Relaxed surfaces of Sr2In2O5 (Ima2)

Miller indices refer to the conventional cell with roughly a = 15.8 Å, b = 6.0 Å, c = 5.8 Å. A slab's termination, or an adsorbate's site, needn't be the most stable one. Unless it was free, the lattice is the bulk crystal's, which may come from another functional.

A (010) slab (16 In, 40 O and 16 Sr atoms), relaxed in r2SCAN with the first 32 atoms held:
72
Lattice="5.837 0 0 0 15.8618 0 0 0 27.4629" pbc="T T F"
O 5.199 3.965 11.5
O 2.619 10.128 11.741
O 2.619 13.665 11.741
In 3.111 3.965 11.83
Sr 0.029 9.628 12.063
Sr 0.029 14.165 12.063
In 2.869 0 12.215
In 2.869 7.931 12.215
Sr 0.029 1.697 12.367
Sr 0.029 6.234 12.367
In 3.111 11.896 12.6
O 2.619 2.197 12.689
O 2.619 5.734 12.689
O 5.199 11.896 12.929
O 4.35 8.187 13.696
O 4.35 15.606 13.696
O 1.432 8.187 13.766
O 1.432 15.606 13.766
O 2.281 11.896 14.533
O 5.537 2.197 14.774
O 5.537 5.734 14.774
In 0.192 11.896 14.863
Sr 2.948 1.697 15.096
Sr 2.948 6.234 15.096
In 5.788 0 15.248
In 5.788 7.931 15.248
Sr 2.948 9.628 15.4
Sr 2.948 14.165 15.4
In 0.192 3.965 15.633
O 5.537 10.128 15.722
O 5.537 13.665 15.722
O 2.281 3.965 15.963
O 1.809 8.018 8.083
O 1.809 15.775 8.083
O 2.302 11.896 8.615
O 5.378 2.153 8.789
O 5.378 5.778 8.789
In 0.348 11.896 8.922
Sr 2.946 1.717 9.1
Sr 2.946 6.214 9.1
In 0.125 0.097 9.186
In 0.125 7.834 9.186
Sr 2.981 9.729 9.304
Sr 2.981 14.063 9.304
In 0.1 3.965 9.511
O 5.48 10.09 9.48
O 5.48 13.703 9.48
O 2.193 3.965 9.899
O 4.295 0.16 10.568
O 4.295 7.771 10.568
O 1.316 0.281 10.885
O 1.316 7.65 10.885
O 4.234 0.281 16.578
O 4.234 7.65 16.578
O 1.376 0.16 16.895
O 1.376 7.771 16.895
O 5.111 3.965 17.564
In 3.019 3.965 17.952
O 2.562 10.09 17.982
O 2.562 13.703 17.982
Sr 0.062 9.729 18.158
Sr 0.062 14.063 18.158
In 3.044 0.097 18.277
In 3.044 7.834 18.277
Sr 0.028 1.717 18.363
Sr 0.028 6.214 18.363
In 3.266 11.896 18.541
O 2.459 2.153 18.674
O 2.459 5.778 18.674
O 5.22 11.896 18.848
O 4.728 8.018 19.38
O 4.728 15.775 19.38

A (010) slab (16 In, 40 O and 16 Sr atoms), relaxed in r2SCAN with the first 24 atoms held:
72
Lattice="5.837 0 0 0 15.8618 0 0 0 28.4815" pbc="T T F"
O 2.281 3.965 11.922
O 1.432 0.256 12.689
O 1.432 7.675 12.689
O 4.35 0.256 12.759
O 4.35 7.675 12.759
O 5.199 3.965 13.526
O 2.619 10.128 13.766
O 2.619 13.665 13.766
In 3.111 3.965 13.856
Sr 0.029 9.628 14.089
Sr 0.029 14.165 14.089
In 2.869 0 14.241
In 2.869 7.931 14.241
Sr 0.029 1.697 14.393
Sr 0.029 6.234 14.393
In 3.111 11.896 14.625
O 2.619 2.197 14.715
O 2.619 5.734 14.715
O 5.199 11.896 14.955
O 4.35 8.187 15.722
O 4.35 15.606 15.722
O 1.432 8.187 15.792
O 1.432 15.606 15.792
O 2.281 11.896 16.559
O 2.506 10.113 7.74
O 2.506 13.68 7.74
In 2.955 8.059 8.185
In 2.955 15.734 8.185
Sr 0.148 9.631 8.409
Sr 0.148 14.162 8.409
In 3.103 11.896 8.526
O 5.19 11.896 8.911
O 4.379 8.336 9.674
O 4.379 15.457 9.674
O 1.556 8.106 9.776
O 1.556 15.687 9.776
O 2.276 11.896 10.467
O 5.402 2.211 10.817
O 5.402 5.72 10.817
In 0.207 11.896 10.916
In 5.81 0.153 11.176
Sr 2.981 1.691 11.174
Sr 2.981 6.24 11.174
In 5.81 7.778 11.176
Sr 2.961 9.64 11.421
Sr 2.961 14.153 11.421
In 0.166 3.965 11.595
O 5.621 10.058 11.582
O 5.621 13.735 11.582
O 5.557 2.203 16.763
O 5.557 5.728 16.763
In 0.185 11.896 16.913
Sr 2.969 1.749 17.176
Sr 2.969 6.182 17.176
In 5.798 8.011 17.276
In 5.798 15.782 17.276
Sr 2.988 9.521 17.611
O 5.46 10.121 17.646
O 5.46 13.671 17.646
Sr 2.988 14.272 17.611
In 0.176 3.965 17.654
O 2.254 3.965 17.986
O 1.5 0.265 18.624
O 1.5 7.666 18.624
O 4.325 0.309 18.693
O 4.325 7.622 18.693
O 5.145 3.965 19.594
In 3.032 3.965 19.985
Sr 0.116 1.53 20.161
Sr 0.116 6.401 20.161
O 2.372 2.222 20.72
O 2.372 5.709 20.72

A (110) slab (16 In, 40 O and 16 Sr atoms), relaxed in r2SCAN with the first 34 atoms held:
72
Lattice="8.9787 0 0 -3.7946 11.0401 0 0 0 26.7324" pbc="T T F"
O 5.103 2.428 11.282
Sr 7.616 2.587 11.281
O 3.206 7.948 11.282
Sr 5.719 8.107 11.281
In 4.536 4.442 11.59
In 2.639 9.962 11.59
O 8.125 0.024 11.761
O 0.319 4.768 11.826
O 6.228 5.544 11.761
O -1.578 10.288 11.826
O 1.291 2.016 11.891
O -0.606 7.536 11.891
Sr 3.609 1.21 12.902
Sr 1.712 6.73 12.902
O 3.104 4.47 13.024
O 1.207 9.99 13.024
In 1.085 3.511 13.366
In -0.813 9.031 13.366
O 7.881 3.026 13.708
O 5.984 8.546 13.708
Sr 0.509 0.144 13.831
Sr -1.389 5.664 13.831
O 1.841 2.205 14.841
O -0.057 7.725 14.841
O 0.916 4.973 14.907
O -0.982 10.493 14.907
O 4.757 1.952 14.971
O 2.86 7.472 14.971
In 6.769 2.123 15.142
In 4.872 7.643 15.142
O 7.56 0.187 15.45
Sr 3.583 4.287 15.451
O 5.662 5.707 15.45
Sr 1.685 9.807 15.451
O 3.538 8.178 7.943
O 5.817 2.041 7.999
In 5.519 8.145 8.102
Sr 7.326 0.171 8.224
Sr 5.951 4.401 8.362
O 6.593 6.749 9.001
O -2.793 9.649 9.234
O 2.641 1.261 9.349
O -0.231 1.528 9.326
O -1.011 4.207 9.386
O 0.734 6.975 9.36
In 4.605 1.423 9.483
In 2.734 6.932 9.472
Sr 1.35 3.441 9.687
O 3.65 5.032 9.684
O 1.709 10.548 9.794
Sr -0.314 9.16 9.877
In 1.029 0.401 10.488
In -0.818 5.927 10.471
In 3.014 1.081 16.267
In 1.13 6.595 16.252
Sr 0.535 3.362 16.833
O 5.367 8.696 16.92
O 7.023 3.117 17.046
Sr -0.975 8.782 17.033
In 4.892 10.743 17.214
In 6.553 5.196 17.289
O 0.412 10.849 17.345
O 1.17 1.06 17.387
O -0.692 6.154 17.37
O 1.447 8.231 17.43
O 2.224 5.152 17.475
O 3.828 2.68 17.739
Sr 5.718 1.17 18.366
Sr 3.476 8.081 18.465
In 3.654 4.417 18.656
O 3.534 10.469 18.683
O 5.141 5.75 18.773

A (011) slab (24 In, 60 O and 24 Sr atoms), relaxed in r2SCAN with the first 38 atoms held:
108
Lattice="8.9787 0 0 -1.0853 14.8723 0 0 0 28.0185" pbc="T T F"
O 5.358 1.637 11.906
O 0.326 9.073 11.906
O 0.612 1.698 12.817
Sr 0.383 4.342 12.777
O 3.037 5.176 12.817
Sr 5.354 6.468 12.777
O 4.558 9.134 12.817
Sr 4.33 11.778 12.777
O 6.983 12.612 12.817
Sr 0.322 13.905 12.777
O 6.849 4.445 12.897
O 1.817 11.881 12.897
Sr 7.286 0.43 12.987
Sr 3.278 2.557 12.987
Sr 2.254 7.866 12.987
Sr 7.225 9.993 12.987
O 2.8 0.589 14.419
O 0.892 6.367 14.419
O 6.747 8.025 14.419
O 4.839 13.803 14.419
In 6.465 3.723 14.836
In 1.433 11.159 14.836
In 0.78 1.471 14.929
In 2.754 5.189 14.929
In 4.727 8.907 14.929
In 6.701 12.625 14.929
O 1.537 3.441 14.969
O 3.962 6.919 14.969
O 5.483 10.877 14.969
O 7.908 14.355 14.969
O 7.577 2.045 15.077
O 4.453 3.703 15.077
O 2.545 9.482 15.077
O -0.579 11.139 15.077
In 8.179 6.951 15.37
In 3.147 14.387 15.37
O 7.255 5.212 16.112
O 2.223 12.648 16.112
O 0.989 1.505 8.525
O 2.634 5.429 8.538
O 4.991 9.112 8.535
O 6.733 12.919 8.517
Sr 7.401 0.758 8.742
Sr 3.325 2.899 8.705
O 7.927 6.506 8.67
Sr 2.545 8.09 8.706
O 5.024 1.143 8.765
Sr 7.471 10.321 8.754
Sr 4.489 11.737 8.949
Sr 0.255 13.998 8.944
Sr 0.292 4.653 8.951
Sr 5.644 6.592 8.974
O 0.514 9.216 9.162
O 7.965 2.87 10.183
O 4.898 4.509 10.172
O 3.123 10.444 10.345
O -0.1 12.061 10.27
In -0.389 7.653 10.373
In 4.577 0.229 10.56
In 0.822 1.692 10.683
In 2.873 5.361 10.691
O 3.667 7.316 10.733
In 4.843 9.098 10.729
O 6.062 10.844 10.699
In 6.837 12.805 10.716
O 7.509 14.794 10.733
O 2.554 0.165 10.825
O 2.097 3.34 10.774
O 4.641 13.418 10.786
O 0.804 6.043 11
O 6.578 7.799 10.992
In 1.222 10.687 11.036
In 6.256 3.379 11.165
Sr 7.302 0.476 17.034
O 1.026 1.386 17.017
Sr 3.367 2.561 16.994
O 2.532 5.269 17.045
Sr 2.227 7.905 16.967
O 4.865 8.785 17.015
Sr 7.22 10.028 16.95
O 6.507 12.71 17.014
O 4.802 0.552 17.12
Sr 0.315 3.999 17.126
Sr 5.168 6.251 17.101
O -0.281 7.969 17.177
Sr 4.154 11.411 17.221
Sr 0.121 13.547 17.217
O 4.872 4.142 18.641
O -0.328 11.533 18.643
O 7.844 2.399 18.689
O 2.781 9.895 18.671
O 5.834 10.56 19.035
O 7.51 14.446 19.048
In 3.236 14.523 18.964
In 0.772 1.381 19.113
O 1.941 3.235 19.07
In 2.932 5.035 19.125
O 3.307 7.025 19.093
In 4.646 8.783 19.141
In 6.638 12.518 19.119
O 2.433 0.055 19.219
In 6.801 4.07 19.172
O 8.396 5.294 19.155
O 6.097 7.286 19.187
In 8.112 7.333 19.177
O 4.561 13.121 19.198
In 0.92 10.154 19.412
O 0.193 8.569 20.354

A (211) slab (12 In, 30 O and 12 Sr atoms), relaxed in r2SCAN with the first 18 atoms held:
54
Lattice="8.4186 0 0 -0.1622 8.9772 0 0 0 25.82" pbc="T T F"
O 4.173 7.764 11.416
In 2.058 8.009 11.5
In 6.267 8.009 11.5
O 0.957 3.486 11.564
O -0.037 8.216 11.656
O 6.261 1.211 12.08
Sr 8.289 5.547 12.52
O 2.735 0.903 12.661
Sr 4.299 5.448 12.706
O 2.099 6.801 13.231
In 1.775 2.578 13.277
O 6.308 7.253 13.471
In 6.539 2.328 13.748
O 6.261 4.335 13.737
Sr 4.08 8.545 14.11
O 2.735 4.027 14.318
Sr 0.089 8.447 14.296
O 0.089 1.98 14.404
O 8.396 0.561 7.743
O 4.191 0.84 7.702
In 6.316 1.127 7.895
In 2.055 1.268 7.947
O 5.726 6.053 8.039
O 1.478 3.112 8.525
Sr 7.896 7.137 8.836
Sr 3.995 7.501 8.846
O 6.385 2.693 9.224
In 5.743 4.622 9.445
O 6.12 8.768 9.496
O 2.263 0.33 9.766
O 1.765 6.371 9.867
In 2.085 4.36 9.989
Sr 8.319 1.552 10.399
Sr 4.363 1.537 10.612
O 4.046 4.048 10.613
O 6.712 5.924 10.766
O 0.1 5.927 15.169
In 2.189 5.945 15.214
In 6.407 5.923 15.227
O 5.398 1.51 15.336
O 4.276 6.218 15.255
O 1.934 8.217 15.94
Sr 4.294 3.606 16.161
O 6.55 7.639 16.517
Sr 0.252 3.341 16.684
In 6.292 0.597 17.048
O 6.323 4.758 17.032
In 2.627 0.706 17.206
O 2.468 2.629 17.288
O 2.181 5.58 17.301
O 8.207 1.038 17.537
Sr 0.219 7.002 17.474
Sr 4.446 6.594 17.655
O 4.461 0.038 17.933
